Relaxed structures: R-3 MgPSe3(0001) on R3m InGaZnO4(11-20)

4 cells of MgPSe3(0001) on 3 of InGaZnO4(11-20), with [10-10] along [4-40-1]; the film is strained by +3.8% and +0.4% in the plane and −0.9% along its normal. The learned potential PET-MAD placed the film on the substrate, for up to three pairs of terminations. DFT then relaxed up to 6 Å on each side of the interface, with the rest of the substrate held and the rest of the film rigid, and the same atoms of each slab alone.

The interface (33 Ga, 33 In, 24 Mg, 132 O, 24 P, 72 Se and 33 Zn atoms), relaxed in r2SCAN+rVV10:
351
Lattice="7.6439 8.5737 0 -9.5549 8.5737 0 0 0 50.4" pbc="T T F"
O -1.844 4.18 7.113
O -7.63 7.833 7.143
O -1.897 7.833 7.143
O 3.836 7.833 7.143
O -5.666 12.754 7.113
O 0.067 12.754 7.113
O 0.313 2.14 7.224
O -3.509 10.713 7.224
O 2.224 10.713 7.224
O -3.95 5.733 7.256
O 1.783 5.733 7.256
O -2.039 14.306 7.256
In -3.798 3.436 7.371
In 1.935 3.436 7.371
Ga -2.104 6.018 7.385
Ga 3.629 6.018 7.385
In -1.887 12.01 7.371
Ga -0.193 14.592 7.385
Zn -9.189 8.854 7.483
Zn -3.456 8.854 7.483
Zn 2.277 8.854 7.483
In -0.932 3.05 8.785
O -4.706 8.067 8.752
O 1.027 8.067 8.752
O 6.76 8.067 8.752
Zn -6.638 8.566 8.766
Zn -0.905 8.566 8.766
Zn 4.828 8.566 8.766
O -6.641 10.573 8.784
O -0.909 10.573 8.784
O 4.824 10.573 8.784
In -4.754 11.623 8.785
In 0.979 11.623 8.785
O -6.696 6.097 8.929
Ga -4.809 6.088 8.866
O -0.962 6.097 8.929
Ga 0.924 6.088 8.866
O 4.77 6.097 8.929
Ga -2.898 14.662 8.866
O 0.88 4.138 9.098
O -2.942 12.712 9.098
O 2.791 12.712 9.098
O -0.022 1.94 10.514
In 1.912 2.963 10.541
O -1.945 4.095 10.508
Ga -1.917 6.053 10.545
Ga 3.816 6.053 10.545
O -3.817 6.177 10.523
O 1.916 6.177 10.523
O -7.597 8.072 10.478
O -1.864 8.072 10.478
O 3.869 8.072 10.478
Zn -3.801 8.552 10.534
Zn 1.932 8.552 10.534
O -3.844 10.513 10.514
O 1.889 10.513 10.514
In -1.91 11.536 10.541
In 3.823 11.536 10.541
O -5.767 12.669 10.508
O -0.034 12.669 10.508
Ga -0.006 14.627 10.545
O -1.906 14.751 10.523
Zn -1.89 17.125 10.534
In -0.956 3.033 12.17
O 0.955 4.107 12.17
O -6.688 6.074 12.17
Ga -4.777 6.055 12.17
O -0.956 6.074 12.17
Ga 0.955 6.055 12.17
O 4.777 6.074 12.17
O -4.777 8.024 12.17
O 0.955 8.024 12.17
O 6.688 8.024 12.17
Zn -6.688 8.58 12.17
Zn -0.956 8.58 12.17
Zn 4.777 8.58 12.17
O -6.688 10.547 12.17
O -0.956 10.547 12.17
O 4.777 10.547 12.17
In -4.777 11.607 12.17
In 0.955 11.607 12.17
O -2.867 12.68 12.17
O 2.866 12.68 12.17
Ga -2.867 14.629 12.17
Zn 0 0.006 13.825
O 0 1.974 13.825
In 1.911 3.033 13.825
O -1.911 4.107 13.825
O -3.822 6.074 13.825
Ga -1.911 6.055 13.825
O 1.911 6.074 13.825
Ga 3.822 6.055 13.825
O -7.644 8.024 13.825
O -1.911 8.024 13.825
O 3.822 8.024 13.825
Zn -3.822 8.58 13.825
Zn 1.911 8.58 13.825
O -3.822 10.547 13.825
O 1.911 10.547 13.825
In -1.911 11.607 13.825
In 3.822 11.607 13.825
O -5.733 12.68 13.825
O 0 12.68 13.825
O -1.911 14.647 13.825
Ga 0 14.629 13.825
In -0.956 3.033 15.48
O 0.955 4.107 15.48
O -6.688 6.074 15.48
Ga -4.777 6.055 15.48
O -0.956 6.074 15.48
Ga 0.955 6.055 15.48
O 4.777 6.074 15.48
O -4.777 8.024 15.48
O 0.955 8.024 15.48
O 6.688 8.024 15.48
Zn -6.688 8.58 15.48
Zn -0.956 8.58 15.48
Zn 4.777 8.58 15.48
O -6.688 10.547 15.48
O -0.956 10.547 15.48
O 4.777 10.547 15.48
In -4.777 11.607 15.48
In 0.955 11.607 15.48
O -2.867 12.68 15.48
O 2.866 12.68 15.48
Ga -2.867 14.629 15.48
Zn 0 0.006 17.135
O 0 1.974 17.135
In 1.911 3.033 17.135
O -1.911 4.107 17.135
O -3.822 6.074 17.135
Ga -1.911 6.055 17.135
O 1.911 6.074 17.135
Ga 3.822 6.055 17.135
O -7.644 8.024 17.135
O -1.911 8.024 17.135
O 3.822 8.024 17.135
Zn -3.822 8.58 17.135
Zn 1.911 8.58 17.135
O -3.822 10.547 17.135
O 1.911 10.547 17.135
In -1.911 11.607 17.135
In 3.822 11.607 17.135
O -5.733 12.68 17.135
O 0 12.68 17.135
O -1.911 14.647 17.135
Ga 0 14.629 17.135
In -0.956 3.033 18.79
O 0.955 4.107 18.79
O -6.688 6.074 18.79
Ga -4.777 6.055 18.79
O -0.956 6.074 18.79
Ga 0.955 6.055 18.79
O 4.777 6.074 18.79
O -4.777 8.024 18.79
O 0.955 8.024 18.79
O 6.688 8.024 18.79
Zn -6.688 8.58 18.79
Zn -0.956 8.58 18.79
Zn 4.777 8.58 18.79
O -6.688 10.547 18.79
O -0.956 10.547 18.79
O 4.777 10.547 18.79
In -4.777 11.607 18.79
In 0.955 11.607 18.79
O -2.867 12.68 18.79
O 2.866 12.68 18.79
Ga -2.867 14.629 18.79
O -0.018 1.946 20.448
In 1.917 2.965 20.423
O -1.948 4.089 20.448
Ga -1.92 6.046 20.404
Ga 3.818 6.056 20.41
O -3.821 6.162 20.436
O 1.923 6.173 20.431
Zn -9.535 8.56 20.427
Zn -3.805 8.56 20.419
Zn 1.934 8.566 20.422
O -3.841 10.518 20.442
In -1.908 11.543 20.422
In 3.818 11.534 20.421
Ga -0.007 14.627 20.421
O -1.908 14.746 20.439
O -7.6 8.065 20.484
O -1.874 8.06 20.475
O 3.863 8.073 20.479
O 1.88 10.522 20.454
O -5.759 12.67 20.457
O -0.032 12.671 20.453
O 0.911 4.135 21.885
O -2.928 12.704 21.889
O 2.791 12.699 21.891
O -0.935 6.066 21.999
O 4.786 6.124 22.014
O -6.714 6.085 22.051
Ga -4.827 6.077 22.083
Ga 0.946 6.081 22.088
Ga -2.89 14.659 22.094
In -0.927 3.047 22.153
O -4.741 8.054 22.172
O 1.027 8.059 22.199
O 6.764 8.072 22.208
Zn -6.66 8.579 22.199
Zn -0.893 8.592 22.153
Zn 4.831 8.579 22.181
O -6.651 10.581 22.202
O -0.927 10.583 22.193
O 4.813 10.573 22.183
In -4.751 11.606 22.157
In 0.96 11.623 22.175
Zn -3.484 8.806 23.439
Ga -2.096 6.005 23.51
Zn 2.251 8.822 23.501
Zn -9.212 8.871 23.494
In 1.961 3.444 23.613
Ga 3.68 6.026 23.571
In -1.919 11.99 23.626
In 3.833 11.97 23.603
Ga -0.21 14.591 23.604
O 0.303 2.162 23.729
O 1.831 5.75 23.692
O -3.933 5.77 23.675
O -1.885 7.823 23.729
O -3.538 10.654 23.709
O 2.19 10.69 23.744
O -2.058 14.321 23.717
O -1.864 4.17 23.792
O -7.647 7.842 23.823
O 3.853 7.849 23.821
O 0.047 12.749 23.848
O -5.598 12.773 23.822
Se 2.539 3.77 26.546
Se 5.294 6.792 26.496
Se 1.539 7.612 26.513
Se -3.135 11.889 26.499
Se -5.737 8.852 26.599
Se 4.061 10.356 26.632
Se 0.454 11.094 26.617
Se 0.085 1.053 26.709
Se -1.002 4.61 26.699
Se -4.67 5.367 26.74
Se -2.17 8.112 26.689
Se -0.653 14.645 26.713
P 0.526 3.148 27.24
P 2.014 9.67 27.167
P -2.705 13.957 27.156
P -4.185 7.454 27.272
Mg 3.168 6.092 28.14
Mg -5.285 10.987 28.248
Mg 5.675 8.912 28.337
Mg -1.613 10.334 28.274
Mg -3.071 3.92 28.395
Mg -0.521 6.749 28.371
Mg -7.837 8.212 28.367
Mg 0.911 13.189 28.409
P 0.609 3.186 29.444
P 2.031 9.614 29.386
P -2.765 13.905 29.368
P -4.193 7.489 29.481
Se 3.588 8.163 29.947
Se -4.809 13.223 29.863
Se 1.131 5.272 29.964
Se 0.021 8.946 29.998
Se -3.715 9.588 30.003
Se -7.356 10.356 30.019
Se -1.229 12.468 30.008
Se -2.325 15.965 30.023
Se -1.404 2.528 30.076
Se -2.623 6.073 30.089
Se -6.21 6.832 30.092
Se 2.498 11.666 30.052
Se 0.103 0.948 33.304
Se 2.727 3.853 33.304
Se -0.953 4.631 33.31
Se -4.675 5.235 33.304
Se 5.258 6.774 33.31
Se 1.536 7.378 33.304
Se -2.05 8.139 33.304
Se -5.73 8.918 33.31
Se 4.16 10.283 33.304
Se 0.481 11.061 33.31
Se -3.241 11.665 33.304
Se -0.617 14.57 33.304
P -0.487 6.711 33.891
P 5.724 8.854 33.891
P -5.264 10.998 33.891
P 0.946 13.141 33.891
Mg 0.636 3.142 34.978
Mg -3.036 3.852 35.013
Mg 3.174 5.995 35.013
Mg -4.142 7.428 34.978
Mg -7.814 8.138 35.013
Mg 2.069 9.572 34.978
Mg -1.603 10.282 35.013
Mg -2.708 13.859 34.978
P -0.483 6.712 36.102
P 5.728 8.856 36.102
P -5.26 10.999 36.102
P 0.95 13.142 36.102
Se -1.451 2.364 36.681
Se 1.083 5.287 36.691
Se -2.506 6.046 36.689
Se -6.228 6.65 36.681
Se 3.705 8.19 36.689
Se -0.018 8.794 36.681
Se -3.695 9.574 36.691
Se -7.283 10.333 36.689
Se 2.516 11.718 36.691
Se -1.072 12.476 36.689
Se -4.795 13.081 36.681
Se -2.261 16.005 36.691
Se 0.217 0.944 39.944
Se 2.756 3.873 39.95
Se -0.974 4.482 39.947
Se -4.561 5.231 39.944
Se 5.237 6.625 39.947
Se 1.65 7.374 39.944
Se -2.022 8.16 39.95
Se -5.751 8.769 39.947
Se 4.189 10.303 39.95
Se 0.459 10.912 39.947
Se -3.127 11.661 39.944
Se -0.589 14.59 39.95
P -2.993 3.809 40.533
P 3.218 5.952 40.533
P -7.77 8.096 40.533
P -1.56 10.239 40.533
Mg 0.671 3.089 41.64
Mg -0.439 6.668 41.624
Mg -4.107 7.376 41.64
Mg 5.772 8.812 41.624
Mg 2.104 9.52 41.64
Mg -5.217 10.955 41.624
Mg 0.994 13.098 41.624
Mg -2.674 13.806 41.64
P -2.99 3.803 42.742
P 3.221 5.946 42.742
P -7.767 8.09 42.742
P -1.556 10.233 42.742
Se -1.416 2.388 43.329
Se 1.204 5.268 43.323
Se -2.528 5.884 43.323
Se -6.194 6.675 43.329
Se 3.682 8.027 43.323
Se 0.017 8.819 43.329
Se -3.573 9.555 43.323
Se -7.306 10.171 43.323
Se 2.638 11.698 43.323
Se -1.095 12.314 43.323
Se -4.76 13.105 43.329
Se -2.14 15.985 43.323

The strained slab of R-3 MgPSe3(0001) alone (24 Mg, 24 P and 72 Se atoms), relaxed in r2SCAN+rVV10:
120
Lattice="7.6439 8.5737 0 -9.5549 8.5737 0 0 0 30.24" pbc="T T F"
Se 0.122 1.107 6.794
Se 2.6 3.863 6.793
Se -0.991 4.606 6.79
Se -4.655 5.394 6.794
Se 5.219 6.749 6.79
Se 1.555 7.537 6.794
Se -2.177 8.15 6.793
Se -5.769 8.893 6.79
Se 4.034 10.294 6.793
Se 0.442 11.036 6.79
Se -3.222 11.824 6.794
Se -0.744 14.581 6.793
P 0.58 3.188 7.373
P -4.197 7.474 7.373
P 2.013 9.618 7.373
P -2.764 13.905 7.373
Mg -3.077 3.904 8.475
Mg 3.134 6.048 8.475
Mg -0.535 6.758 8.497
Mg -7.855 8.191 8.475
Mg 5.676 8.901 8.497
Mg -1.644 10.335 8.475
Mg -5.312 11.045 8.497
Mg 0.898 13.188 8.497
P 0.584 3.185 9.583
P -4.193 7.472 9.583
P 2.018 9.616 9.583
P -2.76 13.903 9.583
Se -1.435 2.518 10.174
Se 1.051 5.265 10.166
Se -2.626 6.052 10.175
Se -6.213 6.805 10.174
Se 3.585 8.195 10.175
Se -0.002 8.948 10.174
Se -3.726 9.552 10.166
Se -7.403 10.339 10.175
Se 2.485 11.695 10.166
Se -1.192 12.482 10.175
Se -4.779 13.235 10.174
Se -2.293 15.982 10.166
Se 0.1 0.939 13.426
Se 2.725 3.844 13.425
Se -0.955 4.622 13.432
Se -4.677 5.226 13.426
Se 5.255 6.766 13.432
Se 1.534 7.369 13.426
Se -2.053 8.131 13.425
Se -5.733 8.909 13.432
Se 4.158 10.274 13.425
Se 0.478 11.052 13.432
Se -3.244 11.656 13.426
Se -0.62 14.561 13.425
P -0.489 6.703 14.013
P 5.721 8.846 14.013
P -5.267 10.989 14.013
P 0.944 13.133 14.013
Mg 0.633 3.133 15.099
Mg -3.039 3.843 15.134
Mg 3.172 5.986 15.134
Mg -4.144 7.42 15.099
Mg -7.816 8.13 15.134
Mg 2.067 9.563 15.099
Mg -1.606 10.273 15.134
Mg -2.711 13.85 15.099
P -0.485 6.704 16.224
P 5.725 8.847 16.224
P -5.263 10.99 16.224
P 0.948 13.134 16.224
Se -1.453 2.355 16.803
Se 1.08 5.279 16.813
Se -2.508 6.038 16.811
Se -6.231 6.642 16.803
Se 3.703 8.181 16.811
Se -0.02 8.785 16.803
Se -3.697 9.566 16.813
Se -7.286 10.324 16.811
Se 2.514 11.709 16.813
Se -1.075 12.468 16.811
Se -4.797 13.072 16.803
Se -2.264 15.996 16.813
Se 0.214 0.935 20.066
Se 2.753 3.864 20.072
Se -0.976 4.473 20.069
Se -4.563 5.222 20.066
Se 5.234 6.617 20.069
Se 1.648 7.366 20.066
Se -2.024 8.151 20.072
Se -5.754 8.76 20.069
Se 4.186 10.294 20.072
Se 0.457 10.904 20.069
Se -3.13 11.653 20.066
Se -0.591 14.581 20.072
P -2.995 3.8 20.655
P 3.215 5.944 20.655
P -7.773 8.087 20.655
P -1.562 10.231 20.655
Mg -0.442 6.659 21.746
Mg 5.769 8.803 21.746
Mg -5.219 10.946 21.746
Mg 0.992 13.09 21.746
Mg 0.668 3.081 21.762
Mg -4.109 7.368 21.762
Mg 2.101 9.511 21.762
Mg -2.676 13.798 21.762
P -2.992 3.794 22.864
P 3.219 5.938 22.864
P -7.769 8.081 22.864
P -1.559 10.225 22.864
Se 1.202 5.259 23.445
Se -2.531 5.875 23.445
Se 3.68 8.019 23.445
Se -3.575 9.546 23.445
Se -7.308 10.162 23.445
Se 2.635 11.69 23.445
Se -1.097 12.305 23.445
Se -2.142 15.976 23.445
Se -1.419 2.38 23.451
Se -6.196 6.667 23.451
Se 0.015 8.81 23.451
Se -4.763 13.097 23.451
